Relaxed structures from a DFT study of these cases:
- (cyclopentadienyl)tris(dimethylamido)hafnium adsorbed on a full inhibitor layer of iodoethane (bound by EtI → C2H4* + I* + ½ H2; 2.5 per nm²) on bare Ru(0001)
- the reaction HfCp(NMe2)3 → C11H22HfN3* + H* (by C-H scission; HfCp(NMe2)3 = (cyclopentadienyl)tris(dimethylamido)hafnium) at a full inhibitor layer of iodoethane (bound by EtI → C2H4* + I* + ½ H2; 2.5 per nm²) on bare Ru(0001)
- the reaction [I]* + HfCp(NMe2)3 → NMe2* + [I]Hf(C5H5)(NMe2)2 (HfCp(NMe2)3 = (cyclopentadienyl)tris(dimethylamido)hafnium) at a full inhibitor layer of iodoethane (bound by EtI → C2H4* + I* + ½ H2; 2.5 per nm²) on bare Ru(0001)
- the reaction HfCp(NMe2)3 → Hf(C5H5)(NMe2)2* + NMe2* (HfCp(NMe2)3 = (cyclopentadienyl)tris(dimethylamido)hafnium) at a full inhibitor layer of iodoethane (bound by EtI → C2H4* + I* + ½ H2; 2.5 per nm²) on bare Ru(0001)
- (cyclopentadienyl)tris(dimethylamido)hafnium adsorbed on a full inhibitor layer of iodoethane (bound by EtI → C2H4* + I* + ½ H2; 2.5 per nm²), less one molecule per cell, on bare Ru(0001)
- the reaction HfCp(NMe2)3 → C11H22HfN3* + H* (by C-H scission; HfCp(NMe2)3 = (cyclopentadienyl)tris(dimethylamido)hafnium) at a full inhibitor layer of iodoethane (bound by EtI → C2H4* + I* + ½ H2; 2.5 per nm²), less one molecule per cell, on bare Ru(0001)

They can include metastable forms and reference structures, such as a clean host or a free molecule. Learned potentials proposed many of the starting structures, and made any amorphous part.

A slab (C17H35HfI3N3Ru100), relaxed in r2SCAN+rVV10 with the first 50 atoms held:
159
Lattice="13.485 0 0 -6.7425 11.6784 0 0 0 27.5" pbc="T T F"
Ru 0 1.557 6
Ru 2.697 1.557 6
Ru 5.394 1.557 6
Ru 8.091 1.557 6
Ru 10.788 1.557 6
Ru -1.349 3.893 6
Ru 1.348 3.893 6
Ru 4.045 3.893 6
Ru 6.742 3.893 6
Ru 9.439 3.893 6
Ru -2.697 6.229 6
Ru 0 6.229 6
Ru 2.697 6.229 6
Ru 5.394 6.229 6
Ru 8.091 6.229 6
Ru -4.046 8.564 6
Ru -1.349 8.564 6
Ru 1.348 8.564 6
Ru 4.045 8.564 6
Ru 6.742 8.564 6
Ru -5.394 10.9 6
Ru -2.697 10.9 6
Ru 0 10.9 6
Ru 2.697 10.9 6
Ru 5.394 10.9 6
Ru 1.348 0.779 8.126
Ru 4.045 0.779 8.126
Ru 6.742 0.779 8.126
Ru 9.439 0.779 8.126
Ru 12.136 0.779 8.126
Ru 0 3.114 8.126
Ru 2.697 3.114 8.126
Ru 5.394 3.114 8.126
Ru 8.091 3.114 8.126
Ru 10.788 3.114 8.126
Ru -1.349 5.45 8.126
Ru 1.348 5.45 8.126
Ru 4.045 5.45 8.126
Ru 6.742 5.45 8.126
Ru 9.439 5.45 8.126
Ru -2.697 7.786 8.126
Ru 0 7.786 8.126
Ru 2.697 7.786 8.126
Ru 5.394 7.786 8.126
Ru 8.091 7.786 8.126
Ru -4.046 10.121 8.126
Ru -1.349 10.121 8.126
Ru 1.348 10.121 8.126
Ru 4.045 10.121 8.126
Ru 6.742 10.121 8.126
Ru 10.781 1.566 10.205
Ru 1.341 3.894 10.207
Ru -2.694 6.222 10.249
Ru 0.012 6.232 10.245
Ru 2.7 6.222 10.237
Ru 5.393 6.231 10.248
Ru 8.095 6.229 10.247
Ru 4.051 8.549 10.241
Ru 1.357 8.567 10.238
Ru -2.683 10.903 10.212
Ru 8.098 1.55 10.26
Ru 0.003 1.552 10.26
Ru 2.705 1.563 10.262
Ru 5.394 1.558 10.253
Ru -1.355 3.872 10.259
Ru 4.038 3.884 10.271
Ru 6.74 3.895 10.263
Ru 9.453 3.889 10.263
Ru -4.044 8.575 10.272
Ru -1.352 8.575 10.264
Ru 6.742 8.563 10.257
Ru -5.382 10.886 10.263
Ru 0.007 10.885 10.258
Ru 2.694 10.901 10.252
Ru 5.403 10.906 10.257
Ru 1.339 0.759 12.278
Ru 4.041 0.76 12.296
Ru 6.778 0.763 12.299
Ru 9.464 0.762 12.301
Ru 0.041 3.111 12.295
Ru 5.397 3.108 12.305
Ru 8.089 3.099 12.29
Ru 10.812 3.102 12.313
Ru -1.347 5.44 12.289
Ru 1.365 5.428 12.283
Ru 4.065 5.443 12.269
Ru 9.448 5.428 12.302
Ru 6.752 5.46 12.306
Ru -2.676 7.768 12.29
Ru 0.004 7.779 12.291
Ru 8.096 7.77 12.31
Ru -1.337 10.123 12.316
Ru 1.315 10.116 12.279
Ru 4.033 10.108 12.279
Ru 6.773 10.122 12.284
Ru 12.171 0.783 12.405
Ru 2.705 3.104 12.427
Ru 2.688 7.78 12.384
Ru 5.376 7.793 12.414
Ru -4.054 10.124 12.42
C 10.984 1.512 14.081
C 1.483 3.854 14.075
C -2.813 10.863 14.067
H 4.012 0.283 14.298
H 10.871 2.609 14.313
H 1.402 4.95 14.304
H 10.041 0.989 14.372
H 0.511 3.376 14.352
C 2.74 8.764 14.366
C 5.123 8.798 14.435
C 3.921 9.675 14.378
H -1.851 10.361 14.351
C 12.24 0.922 14.53
C 2.692 3.196 14.547
C 3.212 7.382 14.472
C 4.694 7.405 14.511
C -4.029 10.225 14.546
I 6.776 2.289 14.581
I 8.163 6.208 14.585
I -1.274 7.002 14.579
H 1.753 9.083 14.688
H 6.085 9.152 14.787
H -0.511 1.605 14.948
H 2.635 6.568 14.891
H 5.275 6.597 14.938
H 3.893 10.62 14.916
H 2.581 2.238 15.048
H 3.477 3.819 14.969
H -3.939 9.255 15.027
H -4.788 10.872 14.98
H 5.48 11.648 15.051
H 2.094 11.129 15.828
H 0.533 10.567 16.426
Hf 3.815 8.592 16.651
C 1.57 10.789 16.723
H 6.742 8.056 16.816
H 7.391 9.702 16.793
H 2.651 5.09 16.968
H 1.689 6.583 16.975
N 2.21 9.636 17.33
C 6.74 9.011 17.352
H 1.531 11.636 17.423
C 2.472 6.033 17.509
N 5.395 9.532 17.502
N 3.68 6.828 17.638
H 5.999 11.551 17.685
H 4.997 5.198 17.936
C 5.398 10.795 18.213
H 7.214 8.836 18.329
H 0.429 8.97 18.266
H 4.381 11.177 18.313
C 4.688 6.139 18.416
H 2.063 5.772 18.495
H 5.573 6.764 18.539
C 1.469 9.228 18.515
H 1.937 8.364 18.987
H 5.825 10.685 19.22
H 1.436 10.041 19.253
H 4.314 5.886 19.418

A slab (C6H12I3Ru100), relaxed in r2SCAN+rVV10 with the first 50 atoms held:
121
Lattice="13.485 0 0 -6.7425 11.6784 0 0 0 22.5" pbc="T T F"
Ru 0 1.557 6
Ru 2.697 1.557 6
Ru 5.394 1.557 6
Ru 8.091 1.557 6
Ru 10.788 1.557 6
Ru -1.349 3.893 6
Ru 1.348 3.893 6
Ru 4.045 3.893 6
Ru 6.742 3.893 6
Ru 9.439 3.893 6
Ru -2.697 6.229 6
Ru 0 6.229 6
Ru 2.697 6.229 6
Ru 5.394 6.229 6
Ru 8.091 6.229 6
Ru -4.046 8.564 6
Ru -1.349 8.564 6
Ru 1.348 8.564 6
Ru 4.045 8.564 6
Ru 6.742 8.564 6
Ru -5.394 10.9 6
Ru -2.697 10.9 6
Ru 0 10.9 6
Ru 2.697 10.9 6
Ru 5.394 10.9 6
Ru 1.348 0.779 8.126
Ru 4.045 0.779 8.126
Ru 6.742 0.779 8.126
Ru 9.439 0.779 8.126
Ru 12.136 0.779 8.126
Ru 0 3.114 8.126
Ru 2.697 3.114 8.126
Ru 5.394 3.114 8.126
Ru 8.091 3.114 8.126
Ru 10.788 3.114 8.126
Ru -1.349 5.45 8.126
Ru 1.348 5.45 8.126
Ru 4.045 5.45 8.126
Ru 6.742 5.45 8.126
Ru 9.439 5.45 8.126
Ru -2.697 7.786 8.126
Ru 0 7.786 8.126
Ru 2.697 7.786 8.126
Ru 5.394 7.786 8.126
Ru 8.091 7.786 8.126
Ru -4.046 10.121 8.126
Ru -1.349 10.121 8.126
Ru 1.348 10.121 8.126
Ru 4.045 10.121 8.126
Ru 6.742 10.121 8.126
Ru 10.777 1.56 10.211
Ru 1.34 3.898 10.21
Ru 5.387 6.223 10.248
Ru 8.09 6.228 10.249
Ru 1.362 8.568 10.244
Ru 6.743 8.568 10.25
Ru -5.385 10.89 10.247
Ru -2.683 10.9 10.215
Ru 0.01 10.881 10.25
Ru 8.098 1.544 10.26
Ru 0.001 1.551 10.263
Ru 2.704 1.563 10.261
Ru 5.394 1.556 10.25
Ru -1.356 3.872 10.263
Ru 4.033 3.885 10.252
Ru 6.737 3.895 10.26
Ru 9.45 3.891 10.267
Ru -2.698 6.222 10.253
Ru 0.012 6.229 10.258
Ru 2.696 6.222 10.256
Ru -4.048 8.578 10.267
Ru -1.344 8.573 10.265
Ru 4.048 8.558 10.259
Ru 2.697 10.898 10.257
Ru 5.401 10.906 10.26
Ru 9.457 0.739 12.319
Ru 1.337 0.753 12.277
Ru 4.036 0.763 12.295
Ru 6.778 0.759 12.3
Ru 0.03 3.11 12.31
Ru 5.391 3.108 12.302
Ru 8.083 3.099 12.289
Ru 10.812 3.101 12.317
Ru -1.358 5.442 12.294
Ru 9.435 5.434 12.313
Ru 1.385 5.453 12.312
Ru 4.067 5.476 12.287
Ru 6.728 5.462 12.313
Ru -2.677 7.77 12.287
Ru 0.034 7.785 12.312
Ru 2.72 7.785 12.302
Ru 5.356 7.799 12.293
Ru 8.078 7.785 12.306
Ru -1.335 10.123 12.316
Ru 1.365 10.103 12.293
Ru 4.055 10.068 12.289
Ru 6.731 10.108 12.293
Ru 12.158 0.76 12.398
Ru 2.706 3.101 12.413
Ru -4.058 10.125 12.412
C 10.894 1.461 14.046
C 1.456 3.859 14.044
C -2.81 10.858 14.057
H 4.012 0.277 14.296
H 9.911 0.959 14.292
H 10.83 2.551 14.321
H 0.461 3.391 14.297
H 1.415 4.954 14.306
H -1.841 10.358 14.333
C 12.067 0.756 14.534
C 2.626 3.154 14.539
C -4.015 10.21 14.541
I 6.751 2.292 14.559
I 8.047 6.249 14.561
I -1.316 6.996 14.554
H -0.647 1.343 15.024
H 2.465 2.188 15.01
H 3.411 3.747 14.999
H -3.917 9.235 15.007
H -4.78 10.841 14.984
H 5.17 11.452 14.969

A slab (C17H35HfI3N3Ru100), relaxed in r2SCAN+rVV10 with the first 50 atoms held:
159
Lattice="13.485 0 0 -6.7425 11.6784 0 0 0 27.5" pbc="T T F"
Ru 0 1.557 6
Ru 2.697 1.557 6
Ru 5.394 1.557 6
Ru 8.091 1.557 6
Ru 10.788 1.557 6
Ru -1.349 3.893 6
Ru 1.348 3.893 6
Ru 4.045 3.893 6
Ru 6.742 3.893 6
Ru 9.439 3.893 6
Ru -2.697 6.229 6
Ru 0 6.229 6
Ru 2.697 6.229 6
Ru 5.394 6.229 6
Ru 8.091 6.229 6
Ru -4.046 8.564 6
Ru -1.349 8.564 6
Ru 1.348 8.564 6
Ru 4.045 8.564 6
Ru 6.742 8.564 6
Ru -5.394 10.9 6
Ru -2.697 10.9 6
Ru 0 10.9 6
Ru 2.697 10.9 6
Ru 5.394 10.9 6
Ru 1.348 0.779 8.126
Ru 4.045 0.779 8.126
Ru 6.742 0.779 8.126
Ru 9.439 0.779 8.126
Ru 12.136 0.779 8.126
Ru 0 3.114 8.126
Ru 2.697 3.114 8.126
Ru 5.394 3.114 8.126
Ru 8.091 3.114 8.126
Ru 10.788 3.114 8.126
Ru -1.349 5.45 8.126
Ru 1.348 5.45 8.126
Ru 4.045 5.45 8.126
Ru 6.742 5.45 8.126
Ru 9.439 5.45 8.126
Ru -2.697 7.786 8.126
Ru 0 7.786 8.126
Ru 2.697 7.786 8.126
Ru 5.394 7.786 8.126
Ru 8.091 7.786 8.126
Ru -4.046 10.121 8.126
Ru -1.349 10.121 8.126
Ru 1.348 10.121 8.126
Ru 4.045 10.121 8.126
Ru 6.742 10.121 8.126
Ru 0.007 1.563 10.245
Ru 5.392 1.557 10.25
Ru 10.788 1.553 10.233
Ru -1.354 3.872 10.243
Ru 1.342 3.903 10.202
Ru -2.694 6.222 10.25
Ru 2.692 6.222 10.247
Ru 8.097 6.228 10.244
Ru 1.351 8.559 10.25
Ru 4.037 8.556 10.245
Ru -2.686 10.905 10.212
Ru 0.009 10.888 10.244
Ru 8.101 1.548 10.259
Ru 2.71 1.561 10.263
Ru 4.038 3.884 10.253
Ru 6.742 3.892 10.258
Ru 9.456 3.885 10.26
Ru 0.012 6.229 10.257
Ru 5.389 6.228 10.257
Ru -4.05 8.578 10.266
Ru -1.348 8.571 10.257
Ru 6.744 8.563 10.272
Ru -5.383 10.888 10.255
Ru 2.705 10.897 10.259
Ru 5.393 10.892 10.253
Ru 1.331 0.769 12.286
Ru 4.038 0.761 12.292
Ru 6.778 0.761 12.297
Ru 9.464 0.777 12.286
Ru 0.019 3.143 12.281
Ru 5.392 3.116 12.304
Ru 8.112 3.081 12.299
Ru 10.805 3.095 12.285
Ru -1.368 5.426 12.3
Ru 1.39 5.427 12.323
Ru 4.075 5.426 12.274
Ru 9.447 5.425 12.302
Ru 6.741 5.454 12.303
Ru -2.68 7.767 12.281
Ru 0.002 7.792 12.325
Ru 5.374 7.783 12.328
Ru 8.092 7.775 12.31
Ru -1.339 10.128 12.299
Ru 1.327 10.139 12.283
Ru 4.041 10.109 12.332
Ru 6.755 10.128 12.29
Ru 12.166 0.801 12.385
Ru 2.712 3.109 12.411
Ru 2.726 7.806 12.414
Ru -4.044 10.112 12.423
H 1.44 7.011 13.36
C -0.139 0.287 14.14
C 1.493 3.795 14.098
C 3.796 8.447 14.063
C -2.787 10.827 14.057
H 4.003 0.236 14.329
H 0.854 0.77 14.331
H -1.792 10.357 14.289
H 0.532 3.298 14.363
H 1.425 4.875 14.367
C 12.185 1.081 14.503
C 2.712 3.127 14.523
C -3.945 10.099 14.546
H 6.625 10.917 14.474
I 6.77 2.265 14.57
I 8.132 6.158 14.561
H 4.997 6.604 14.608
I -1.408 6.951 14.574
H 1.084 9.717 14.644
C 4.887 7.681 14.672
C 3.864 9.753 14.727
H 3.101 10.52 14.688
H -1.146 2.098 14.848
H 3.494 3.754 14.937
H 11.362 0.587 15.005
H 2.625 2.16 15.012
H -3.772 9.117 14.976
H -4.72 10.668 15.049
C 5.553 8.493 15.642
H -0.35 9.668 15.656
C 4.935 9.742 15.673
C 0.735 9.827 15.682
H 0.906 10.87 15.994
H 6.378 8.185 16.27
H 5.201 10.554 16.334
N 1.376 8.87 16.549
H 4.434 4.46 16.558
Hf 3.254 8.085 16.607
H 1.917 4.379 16.784
N 3.138 6.095 16.986
H 1.051 5.895 17.067
H 5.243 5.951 17.055
C 4.352 5.335 17.218
C 1.952 5.333 17.324
H -0.392 8.306 17.563
C 0.607 8.712 17.779
H 3.272 10.684 17.929
H 4.402 4.963 18.252
H 0.472 9.672 18.298
H 1.918 5.101 18.4
H 1.105 8.029 18.471
N 3.76 8.709 18.478
C 3.694 10.126 18.771
H 4.684 10.554 18.995
H 4.222 6.89 19.408
C 4.204 7.957 19.627
H 3.051 10.322 19.642
H 5.214 8.254 19.95
H 3.536 8.113 20.489

A slab (C17H35HfI3N3Ru100), relaxed in r2SCAN+rVV10 with the first 50 atoms held:
159
Lattice="13.485 0 0 -6.7425 11.6784 0 0 0 27.5" pbc="T T F"
Ru 0 1.557 6
Ru 2.697 1.557 6
Ru 5.394 1.557 6
Ru 8.091 1.557 6
Ru 10.788 1.557 6
Ru -1.349 3.893 6
Ru 1.348 3.893 6
Ru 4.045 3.893 6
Ru 6.742 3.893 6
Ru 9.439 3.893 6
Ru -2.697 6.229 6
Ru 0 6.229 6
Ru 2.697 6.229 6
Ru 5.394 6.229 6
Ru 8.091 6.229 6
Ru -4.046 8.564 6
Ru -1.349 8.564 6
Ru 1.348 8.564 6
Ru 4.045 8.564 6
Ru 6.742 8.564 6
Ru -5.394 10.9 6
Ru -2.697 10.9 6
Ru 0 10.9 6
Ru 2.697 10.9 6
Ru 5.394 10.9 6
Ru 1.348 0.779 8.126
Ru 4.045 0.779 8.126
Ru 6.742 0.779 8.126
Ru 9.439 0.779 8.126
Ru 12.136 0.779 8.126
Ru 0 3.114 8.126
Ru 2.697 3.114 8.126
Ru 5.394 3.114 8.126
Ru 8.091 3.114 8.126
Ru 10.788 3.114 8.126
Ru -1.349 5.45 8.126
Ru 1.348 5.45 8.126
Ru 4.045 5.45 8.126
Ru 6.742 5.45 8.126
Ru 9.439 5.45 8.126
Ru -2.697 7.786 8.126
Ru 0 7.786 8.126
Ru 2.697 7.786 8.126
Ru 5.394 7.786 8.126
Ru 8.091 7.786 8.126
Ru -4.046 10.121 8.126
Ru -1.349 10.121 8.126
Ru 1.348 10.121 8.126
Ru 4.045 10.121 8.126
Ru 6.742 10.121 8.126
Ru 0.005 1.564 10.249
Ru 5.39 1.558 10.248
Ru 10.789 1.556 10.231
Ru -1.354 3.87 10.242
Ru 1.342 3.902 10.208
Ru -2.695 6.223 10.247
Ru 0.011 6.228 10.247
Ru 2.695 6.228 10.24
Ru 8.097 6.227 10.245
Ru 1.354 8.561 10.241
Ru -2.688 10.907 10.212
Ru 0.009 10.888 10.239
Ru 8.101 1.549 10.257
Ru 2.709 1.56 10.261
Ru 4.04 3.884 10.252
Ru 6.742 3.893 10.261
Ru 9.457 3.884 10.26
Ru 5.393 6.224 10.258
Ru -4.05 8.577 10.27
Ru -1.348 8.572 10.261
Ru 4.03 8.551 10.261
Ru 6.744 8.563 10.273
Ru -5.383 10.887 10.255
Ru 2.705 10.896 10.254
Ru 5.394 10.892 10.251
Ru 1.333 0.77 12.289
Ru 4.036 0.764 12.292
Ru 6.782 0.757 12.296
Ru 9.462 0.768 12.284
Ru 0.015 3.142 12.29
Ru 5.391 3.115 12.306
Ru 8.112 3.081 12.297
Ru 10.806 3.095 12.286
Ru -1.356 5.431 12.287
Ru 1.383 5.448 12.299
Ru 4.067 5.436 12.269
Ru 9.45 5.424 12.299
Ru 6.746 5.452 12.307
Ru -2.676 7.768 12.283
Ru -0.004 7.768 12.328
Ru 5.377 7.783 12.33
Ru 8.091 7.777 12.313
Ru -1.346 10.134 12.299
Ru 4.046 10.111 12.331
Ru 6.755 10.128 12.291
Ru 1.327 10.168 12.293
Ru 12.162 0.801 12.386
Ru 2.712 3.11 12.4
Ru 2.741 7.771 12.437
Ru -4.042 10.111 12.426
H 1.356 8.56 13.303
C -0.131 0.271 14.13
C 1.491 3.878 14.056
C 3.83 8.379 14.076
C -2.779 10.827 14.06
H 4.004 0.234 14.336
H 0.865 0.752 14.321
H 0.519 3.41 14.348
H 1.449 4.975 14.306
H -1.778 10.362 14.289
C 12.199 1.069 14.503
C 2.697 3.204 14.51
C -3.93 10.087 14.549
H 6.631 10.899 14.466
I 6.773 2.264 14.569
I 8.157 6.163 14.563
H 5.077 6.58 14.638
I -1.333 6.923 14.567
C 4.931 7.651 14.701
C 3.86 9.697 14.722
H 3.075 10.442 14.668
H -1.121 2.084 14.852
H 3.483 3.832 14.915
H 11.374 0.578 15.006
H 2.59 2.252 15.024
H -3.748 9.105 14.973
H 1.074 10.072 14.956
H -4.708 10.648 15.059
C 5.569 8.49 15.665
C 4.921 9.726 15.675
H -0.381 9.629 15.839
C 0.68 9.89 15.96
H 6.396 8.209 16.303
H 5.16 10.551 16.33
H 4.518 4.434 16.506
H 0.715 10.841 16.517
Hf 3.271 8.05 16.624
N 1.396 8.841 16.643
H 2.027 4.307 16.794
H 5.321 5.926 17.006
N 3.212 6.048 16.983
H 1.128 5.798 17.086
C 4.439 5.3 17.179
C 2.046 5.261 17.335
H -0.295 8.057 17.647
C 0.692 8.487 17.871
H 3.167 10.626 18.029
H 4.514 4.914 18.207
H 2.028 5.028 18.411
H 1.251 7.753 18.457
N 3.842 8.683 18.478
H 0.54 9.368 18.512
C 3.727 10.089 18.801
H 4.711 10.577 18.903
H 4.543 6.891 19.307
C 4.504 7.956 19.534
H 5.537 8.306 19.695
H 3.196 10.237 19.753
H 3.976 8.076 20.492
